Relaxed structures from a DFT study of gaseous GeO(OH); name: hydroxooxogermanium

They can include metastable forms and fragments. An ion may have rearranged or come apart. Learned potentials proposed many of the starting structures.

The neutral form of GeO(OH) (1 Ge, 1 H and 2 O atoms, doublet), relaxed in ωB97X-D3(BJ):
4
pbc="F F F"
Ge -0.578 -0.813 -0.021
O -0.428 -0.464 -1.658
O 0.27 0.291 1.08
H 0.736 0.986 0.599

The cation of GeO(OH) (1 Ge, 1 H and 2 O atoms, charge +1, singlet), relaxed in ωB97X-D3(BJ):
4
pbc="F F F"
Ge -0.173 -0.25 -0.505
O -0.713 -0.682 -1.936
O 0.443 0.019 1.026
H 0.443 0.913 1.414

The anion of GeO(OH) (1 Ge, 1 H and 2 O atoms, charge -1, singlet), relaxed in ωB97X-D3(BJ):
4
pbc="F F F"
Ge -0.912 -0.618 -0.102
O 0.028 -0.592 -1.499
O 0.062 0.477 1.069
H 0.823 0.734 0.531
